Relaxed crystal structures

LaDyGe (I4/mmm), relaxed in r2SCAN:
{"group": "I4/mmm", "cell": {"a": 4.513, "c": 16.711}, "sites": [["Dy", "4c", 0, 0.5, 0], ["La", "4e", 0, 0, 0.3191], ["Ge", "4e", 0, 0, 0.1249]]}

BaLa4Dy4Ru6 (P4/mmm), relaxed in r2SCAN:
{"group": "P4/mmm", "cell": {"a": 4.815, "c": 17.905}, "sites": [["Ru", "1a", 0, 0, 0], ["Ru", "1c", 0.5, 0.5, 0], ["Dy", "4i", 0, 0.5, 0.0934], ["Ru", "2g", 0, 0, 0.1937], ["Ru", "2h", 0.5, 0.5, 0.1933], ["La", "4i", 0, 0.5, 0.2876], ["Ba", "1b", 0, 0, 0.5]]}
